Relaxed surfaces of Tl2Mn2O7 (Fd-3m)

Miller indices refer to the conventional cell with roughly a = 9.9 Å. A slab's termination, or an adsorbate's site, needn't be the most stable one. Unless it was free, the lattice is the bulk crystal's, which may come from another functional.

A (211) slab (16 Mn, 56 O and 16 Tl atoms, net moment 38.9 μB), relaxed in RPBE with the first 44 atoms held:
88
Lattice="7.1533 0 0 0 17.5219 0 0 0 24.7249" pbc="T T F"
Tl 1.788 5.841 10.514
Mn 5.365 5.841 10.514
O 5.365 12.411 10.514
Mn 1.788 14.602 10.514
Tl 5.365 14.602 10.514
O 5.365 16.792 10.514
O 1.788 3.344 10.946
O 1.788 16.486 10.946
O 3.951 4.805 11.33
O 6.779 4.805 11.33
O 3.951 9.185 11.33
O 6.779 9.185 11.33
Mn 0 2.92 11.546
Mn 3.577 2.92 11.546
Tl 0 11.681 11.546
Tl 3.577 11.681 11.546
O 0.375 1.036 11.763
O 3.202 1.036 11.763
O 0.375 14.177 11.763
O 3.202 14.177 11.763
O 5.365 2.496 12.146
O 5.365 6.877 12.146
Mn 1.788 0 12.579
Tl 5.365 0 12.579
O 1.788 6.571 12.579
Tl 1.788 8.761 12.579
Mn 5.365 8.761 12.579
O 1.788 10.951 12.579
O 5.365 10.645 13.011
O 5.365 15.026 13.011
O 0.375 3.344 13.395
O 3.202 3.344 13.395
O 0.375 16.486 13.395
O 3.202 16.486 13.395
Tl 0 5.841 13.611
Tl 3.577 5.841 13.611
Mn 0 14.602 13.611
Mn 3.577 14.602 13.611
O 3.951 8.337 13.828
O 6.779 8.337 13.828
O 3.951 12.717 13.828
O 6.779 12.717 13.828
O 1.788 1.036 14.211
O 1.788 14.177 14.211
Tl 7.064 5.72 7.031
Tl 3.749 5.785 7.054
O 6.804 3.1 7.266
O 4.209 3.181 7.397
O 5.468 0.977 8.14
O 1.802 0.725 8.285
Mn 5.537 2.668 8.279
O 0.539 9.286 8.32
O 1.834 5.024 8.431
O 2.981 9.342 8.407
Tl 1.884 2.869 8.642
O 5.394 4.858 9.007
O 5.391 9.095 9.176
O 0.322 15.037 9.328
O 3.243 15.066 9.345
Tl 0.125 17.324 9.428
Tl 3.464 17.408 9.509
O 3.95 6.931 9.624
O 6.814 6.888 9.571
Mn 3.806 8.659 9.587
Mn 0.046 8.562 9.659
O 3.94 2.441 9.8
O 6.772 2.541 9.771
O 1.789 12.721 10.208
O 1.737 8.206 10.325
Mn 1.79 2.687 14.271
Mn 5.365 11.656 14.479
Tl 5.365 2.838 14.567
O 5.365 0.821 14.676
O 5.367 4.979 14.799
Tl 1.789 11.88 14.984
O 1.788 9.285 15.135
O 1.784 5.914 15.273
Mn 3.674 8.977 15.541
Mn 7.052 8.976 15.54
O 4.044 10.72 15.477
O 6.686 10.718 15.473
O 1.788 3.161 15.789
O 5.365 8.544 16.13
Mn 1.787 6.643 16.827
O 0.402 7.676 16.868
O 3.174 7.673 16.865
Tl 5.365 6.563 17.925
O 1.788 5.605 18.043

A (211) slab (16 Mn, 56 O and 16 Tl atoms, net moment 38.9 μB), relaxed in RPBE with the first 67 atoms held:
88
Lattice="7.1533 0 0 0 17.5219 0 0 0 24.7249" pbc="T T F"
Tl 7.064 5.72 5.781
Tl 3.749 5.785 5.804
O 6.804 3.1 6.016
O 4.209 3.181 6.147
O 5.468 0.977 6.89
O 1.802 0.725 7.035
Mn 5.537 2.668 7.029
O 0.539 9.286 7.07
O 1.834 5.024 7.181
O 2.981 9.342 7.157
Tl 1.884 2.869 7.392
O 5.394 4.858 7.757
O 5.391 9.095 7.926
O 0.322 15.037 8.078
O 3.243 15.066 8.095
Tl 0.125 17.324 8.178
O 6.814 6.888 8.321
Mn 3.806 8.659 8.337
Tl 3.464 17.408 8.259
O 3.95 6.931 8.374
Mn 0.046 8.562 8.409
O 3.94 2.441 8.55
O 6.772 2.541 8.521
O 1.789 12.721 8.958
O 1.737 8.206 9.075
Tl 1.788 5.841 9.264
Mn 5.365 5.841 9.264
O 5.365 12.411 9.264
Mn 1.788 14.602 9.264
Tl 5.365 14.602 9.264
O 5.365 16.792 9.264
O 1.788 3.344 9.696
O 1.788 16.486 9.696
O 3.951 4.805 10.08
O 6.779 4.805 10.08
O 3.951 9.185 10.08
O 6.779 9.185 10.08
Mn 0 2.92 10.296
Mn 3.577 2.92 10.296
Tl 0 11.681 10.296
Tl 3.577 11.681 10.296
O 0.375 1.036 10.513
O 3.202 1.036 10.513
O 0.375 14.177 10.513
O 3.202 14.177 10.513
O 5.365 2.496 10.896
O 5.365 6.877 10.896
Mn 1.788 0 11.329
Tl 5.365 0 11.329
O 1.788 6.571 11.329
Tl 1.788 8.761 11.329
Mn 5.365 8.761 11.329
O 1.788 10.951 11.329
O 5.365 10.645 11.761
O 5.365 15.026 11.761
O 0.375 3.344 12.145
O 3.202 3.344 12.145
O 0.375 16.486 12.145
O 3.202 16.486 12.145
Tl 0 5.841 12.361
Tl 3.577 5.841 12.361
Mn 0 14.602 12.361
Mn 3.577 14.602 12.361
O 3.951 8.337 12.578
O 6.779 8.337 12.578
O 3.951 12.717 12.578
O 6.779 12.717 12.578
O 1.789 1.038 12.959
Mn 1.79 2.688 13.021
O 1.788 14.339 13.036
Mn 5.365 11.65 13.234
Tl 5.365 2.84 13.317
O 5.365 0.824 13.426
O 5.367 4.979 13.545
Tl 1.789 11.933 13.761
O 1.788 9.287 13.881
O 1.784 5.921 14.026
O 4.045 10.722 14.228
O 6.684 10.72 14.225
Mn 3.671 8.98 14.289
Mn 7.055 8.979 14.288
O 1.788 3.164 14.539
O 5.365 8.545 14.876
Mn 1.787 6.65 15.58
O 0.405 7.687 15.623
O 3.172 7.683 15.619
Tl 5.365 6.624 16.715
O 1.788 5.615 16.799

A (211) slab (16 Mn, 56 O and 16 Tl atoms, net moment 39 μB), relaxed in RPBE with the first 57 atoms held:
88
Lattice="7.1533 0 0 0 17.5219 0 0 0 24.7249" pbc="T T F"
O 1.788 5.605 5.432
Tl 5.365 6.563 5.55
Mn 1.787 6.643 6.648
O 0.402 7.676 6.606
O 3.174 7.673 6.61
O 5.365 8.544 7.345
O 1.788 3.161 7.686
Mn 3.674 8.977 7.934
Mn 7.052 8.976 7.935
O 4.044 10.72 7.998
O 6.686 10.718 8.002
O 1.784 5.914 8.202
O 1.788 9.285 8.34
Tl 1.789 11.88 8.491
O 5.367 4.979 8.676
O 5.365 0.821 8.799
Tl 5.365 2.838 8.908
Mn 5.365 11.656 8.996
Mn 1.79 2.687 9.204
O 1.788 1.036 9.264
O 1.788 14.177 9.264
O 3.951 8.337 9.647
O 6.779 8.337 9.647
O 3.951 12.717 9.647
O 6.779 12.717 9.647
Tl 0 5.841 9.864
Tl 3.577 5.841 9.864
Mn 0 14.602 9.864
Mn 3.577 14.602 9.864
O 0.375 3.344 10.08
O 3.202 3.344 10.08
O 0.375 16.486 10.08
O 3.202 16.486 10.08
O 5.365 10.645 10.463
O 5.365 15.026 10.463
Mn 1.788 0 10.896
Tl 5.365 0 10.896
O 1.788 6.571 10.896
Tl 1.788 8.761 10.896
Mn 5.365 8.761 10.896
O 1.788 10.951 10.896
O 5.365 2.496 11.329
O 5.365 6.877 11.329
O 0.375 1.036 11.712
O 3.202 1.036 11.712
O 0.375 14.177 11.712
O 3.202 14.177 11.712
Mn 0 2.92 11.929
Mn 3.577 2.92 11.929
Tl 0 11.681 11.929
Tl 3.577 11.681 11.929
O 3.951 4.805 12.145
O 6.779 4.805 12.145
O 3.951 9.185 12.145
O 6.779 9.185 12.145
O 1.788 3.344 12.528
O 1.788 16.486 12.528
Mn 1.792 14.522 12.945
Mn 5.37 5.633 13.033
O 5.365 12.238 13.042
O 5.373 16.778 12.991
Tl 1.811 5.711 13.116
O 1.728 8.088 13.133
O 1.791 12.688 13.276
Tl 5.357 14.474 13.331
O 3.917 2.442 13.688
O 6.806 2.502 13.712
Mn 0.009 8.47 13.794
O 3.93 6.818 13.907
Mn 3.772 8.55 13.855
Tl 3.475 17.393 13.929
O 6.824 6.79 13.977
Tl 0.123 17.338 13.973
O 0.303 14.989 14.18
O 3.271 15.007 14.172
O 5.377 8.949 14.291
O 5.392 4.692 14.512
Tl 1.852 2.775 14.881
O 2.974 9.275 15.027
O 0.551 9.25 15.078
O 1.803 0.623 15.184
Mn 5.492 2.643 15.236
O 1.833 4.913 15.203
O 5.44 0.961 15.326
O 4.174 3.132 16.157
O 6.776 3.045 16.252
Tl 3.748 5.717 16.523
Tl 7.068 5.628 16.566

A (211) slab with Cl added as an adsorbate (1 Cl, 16 Mn, 56 O and 16 Tl atoms, net moment 37.1 μB), relaxed in RPBE with the first 67 atoms held:
89
Lattice="7.1533 0 0 0 17.5219 0 0 0 24.7249" pbc="T T F"
Tl 7.064 5.72 5.781
Tl 3.749 5.785 5.804
O 6.804 3.1 6.016
O 4.209 3.181 6.147
O 5.468 0.977 6.89
O 1.802 0.725 7.035
Mn 5.537 2.668 7.029
O 0.539 9.286 7.07
O 1.834 5.024 7.181
O 2.981 9.342 7.157
Tl 1.884 2.869 7.392
O 5.394 4.858 7.757
O 5.391 9.095 7.926
O 0.322 15.037 8.078
O 3.243 15.066 8.095
Tl 0.125 17.324 8.178
O 6.814 6.888 8.321
Mn 3.806 8.659 8.337
Tl 3.464 17.408 8.259
O 3.95 6.931 8.374
Mn 0.046 8.562 8.409
O 3.94 2.441 8.55
O 6.772 2.541 8.521
O 1.789 12.721 8.958
O 1.737 8.206 9.075
Tl 1.788 5.841 9.264
Mn 5.365 5.841 9.264
O 5.365 12.411 9.264
Mn 1.788 14.602 9.264
Tl 5.365 14.602 9.264
O 5.365 16.792 9.264
O 1.788 3.344 9.696
O 1.788 16.486 9.696
O 3.951 4.805 10.08
O 6.779 4.805 10.08
O 3.951 9.185 10.08
O 6.779 9.185 10.08
Mn 0 2.92 10.296
Mn 3.577 2.92 10.296
Tl 0 11.681 10.296
Tl 3.577 11.681 10.296
O 0.375 1.036 10.513
O 3.202 1.036 10.513
O 0.375 14.177 10.513
O 3.202 14.177 10.513
O 5.365 2.496 10.896
O 5.365 6.877 10.896
Mn 1.788 0 11.329
Tl 5.365 0 11.329
O 1.788 6.571 11.329
Tl 1.788 8.761 11.329
Mn 5.365 8.761 11.329
O 1.788 10.951 11.329
O 5.365 10.645 11.761
O 5.365 15.026 11.761
O 0.375 3.344 12.145
O 3.202 3.344 12.145
O 0.375 16.486 12.145
O 3.202 16.486 12.145
Tl 0 5.841 12.361
Tl 3.577 5.841 12.361
Mn 0 14.602 12.361
Mn 3.577 14.602 12.361
O 3.951 8.337 12.578
O 6.779 8.337 12.578
O 3.951 12.717 12.578
O 6.779 12.717 12.578
O 1.786 1.036 12.952
Mn 1.795 2.683 13.021
O 1.714 14.307 12.994
Mn 5.359 11.913 13.131
Tl 5.385 2.813 13.317
O 5.369 0.801 13.416
O 5.42 4.941 13.686
O 1.685 5.794 14.011
O 0.502 10.388 14.236
Mn 7.036 8.929 14.283
Mn 3.881 8.676 14.376
O 1.81 3.128 14.553
Cl 4.3 14.95 14.618
O 2.97 9.924 14.74
O 5.284 11.647 14.698
O 5.49 8.723 15.088
Tl 2.082 13.047 15.199
O 3.439 7.219 15.401
Mn 1.817 6.528 15.537
O 0.717 7.876 15.495
Tl 5.456 5.576 16.309
O 1.594 5.57 16.806

A (211) slab with Cl added as an adsorbate (1 Cl, 16 Mn, 56 O and 16 Tl atoms, net moment 37.6 μB), relaxed in RPBE with the first 67 atoms held:
89
Lattice="7.1533 0 0 0 17.5219 0 0 0 24.7249" pbc="T T F"
Tl 7.064 5.72 5.781
Tl 3.749 5.785 5.804
O 6.804 3.1 6.016
O 4.209 3.181 6.147
O 5.468 0.977 6.89
O 1.802 0.725 7.035
Mn 5.537 2.668 7.029
O 0.539 9.286 7.07
O 1.834 5.024 7.181
O 2.981 9.342 7.157
Tl 1.884 2.869 7.392
O 5.394 4.858 7.757
O 5.391 9.095 7.926
O 0.322 15.037 8.078
O 3.243 15.066 8.095
Tl 0.125 17.324 8.178
O 6.814 6.888 8.321
Mn 3.806 8.659 8.337
Tl 3.464 17.408 8.259
O 3.95 6.931 8.374
Mn 0.046 8.562 8.409
O 3.94 2.441 8.55
O 6.772 2.541 8.521
O 1.789 12.721 8.958
O 1.737 8.206 9.075
Tl 1.788 5.841 9.264
Mn 5.365 5.841 9.264
O 5.365 12.411 9.264
Mn 1.788 14.602 9.264
Tl 5.365 14.602 9.264
O 5.365 16.792 9.264
O 1.788 3.344 9.696
O 1.788 16.486 9.696
O 3.951 4.805 10.08
O 6.779 4.805 10.08
O 3.951 9.185 10.08
O 6.779 9.185 10.08
Mn 0 2.92 10.296
Mn 3.577 2.92 10.296
Tl 0 11.681 10.296
Tl 3.577 11.681 10.296
O 0.375 1.036 10.513
O 3.202 1.036 10.513
O 0.375 14.177 10.513
O 3.202 14.177 10.513
O 5.365 2.496 10.896
O 5.365 6.877 10.896
Mn 1.788 0 11.329
Tl 5.365 0 11.329
O 1.788 6.571 11.329
Tl 1.788 8.761 11.329
Mn 5.365 8.761 11.329
O 1.788 10.951 11.329
O 5.365 10.645 11.761
O 5.365 15.026 11.761
O 0.375 3.344 12.145
O 3.202 3.344 12.145
O 0.375 16.486 12.145
O 3.202 16.486 12.145
Tl 0 5.841 12.361
Tl 3.577 5.841 12.361
Mn 0 14.602 12.361
Mn 3.577 14.602 12.361
O 3.951 8.337 12.578
O 6.779 8.337 12.578
O 3.951 12.717 12.578
O 6.779 12.717 12.578
O 1.789 1.039 12.947
Mn 1.79 2.688 13.014
O 1.783 14.315 13.051
Mn 5.364 11.915 13.153
O 5.364 0.759 13.372
Tl 5.365 2.809 13.449
O 5.361 5.046 13.486
O 1.857 5.83 13.993
O 3.143 10.461 14.149
Mn 3.714 8.97 14.27
Mn 6.858 8.693 14.37
O 1.786 3.153 14.528
O 0.615 9.97 14.664
O 5.462 11.83 14.748
Tl 1.629 12.65 14.961
O 5.254 8.838 15.074
O 0.142 7.291 15.424
Mn 1.753 6.583 15.521
O 2.833 7.951 15.45
Cl 5.411 2.888 16.201
O 2.018 5.661 16.808
Tl 5.148 5.5 17.078

A (211) slab (16 Mn, 56 O and 16 Tl atoms, net moment 37.9 μB), relaxed in RPBE with the first 67 atoms held:
88
Lattice="7.1533 0 0 0 17.5219 0 0 0 24.7249" pbc="T T F"
Tl 7.064 5.72 5.781
Tl 3.749 5.785 5.804
O 6.804 3.1 6.016
O 4.209 3.181 6.147
O 5.468 0.977 6.89
O 1.802 0.725 7.035
Mn 5.537 2.668 7.029
O 0.539 9.286 7.07
O 1.834 5.024 7.181
O 2.981 9.342 7.157
Tl 1.884 2.869 7.392
O 5.394 4.858 7.757
O 5.391 9.095 7.926
O 0.322 15.037 8.078
O 3.243 15.066 8.095
Tl 0.125 17.324 8.178
O 6.814 6.888 8.321
Mn 3.806 8.659 8.337
Tl 3.464 17.408 8.259
O 3.95 6.931 8.374
Mn 0.046 8.562 8.409
O 3.94 2.441 8.55
O 6.772 2.541 8.521
O 1.789 12.721 8.958
O 1.737 8.206 9.075
Tl 1.788 5.841 9.264
Mn 5.365 5.841 9.264
O 5.365 12.411 9.264
Mn 1.788 14.602 9.264
Tl 5.365 14.602 9.264
O 5.365 16.792 9.264
O 1.788 3.344 9.696
O 1.788 16.486 9.696
O 3.951 4.805 10.08
O 6.779 4.805 10.08
O 3.951 9.185 10.08
O 6.779 9.185 10.08
Mn 0 2.92 10.296
Mn 3.577 2.92 10.296
Tl 0 11.681 10.296
Tl 3.577 11.681 10.296
O 0.375 1.036 10.513
O 3.202 1.036 10.513
O 0.375 14.177 10.513
O 3.202 14.177 10.513
O 5.365 2.496 10.896
O 5.365 6.877 10.896
Mn 1.788 0 11.329
Tl 5.365 0 11.329
O 1.788 6.571 11.329
Tl 1.788 8.761 11.329
Mn 5.365 8.761 11.329
O 1.788 10.951 11.329
O 5.365 10.645 11.761
O 5.365 15.026 11.761
O 0.375 3.344 12.145
O 3.202 3.344 12.145
O 0.375 16.486 12.145
O 3.202 16.486 12.145
Tl 0 5.841 12.361
Tl 3.577 5.841 12.361
Mn 0 14.602 12.361
Mn 3.577 14.602 12.361
O 3.951 8.337 12.578
O 6.779 8.337 12.578
O 3.951 12.717 12.578
O 6.779 12.717 12.578
O 1.79 1.027 12.954
Mn 1.785 2.681 13.02
O 1.783 14.316 13.048
Mn 5.365 11.907 13.146
Tl 5.347 2.81 13.314
O 5.373 0.788 13.421
O 5.316 4.942 13.683
O 1.88 5.816 14.018
O 3.168 10.423 14.213
Mn 3.723 8.919 14.293
Mn 6.881 8.66 14.37
O 1.766 3.12 14.554
O 0.657 9.923 14.695
O 5.478 11.788 14.738
Tl 1.619 12.589 14.92
O 5.274 8.727 15.087
O 0.179 7.251 15.477
O 2.903 7.858 15.524
Mn 1.781 6.527 15.561
Tl 5.243 5.668 16.307
O 2.023 5.548 16.813
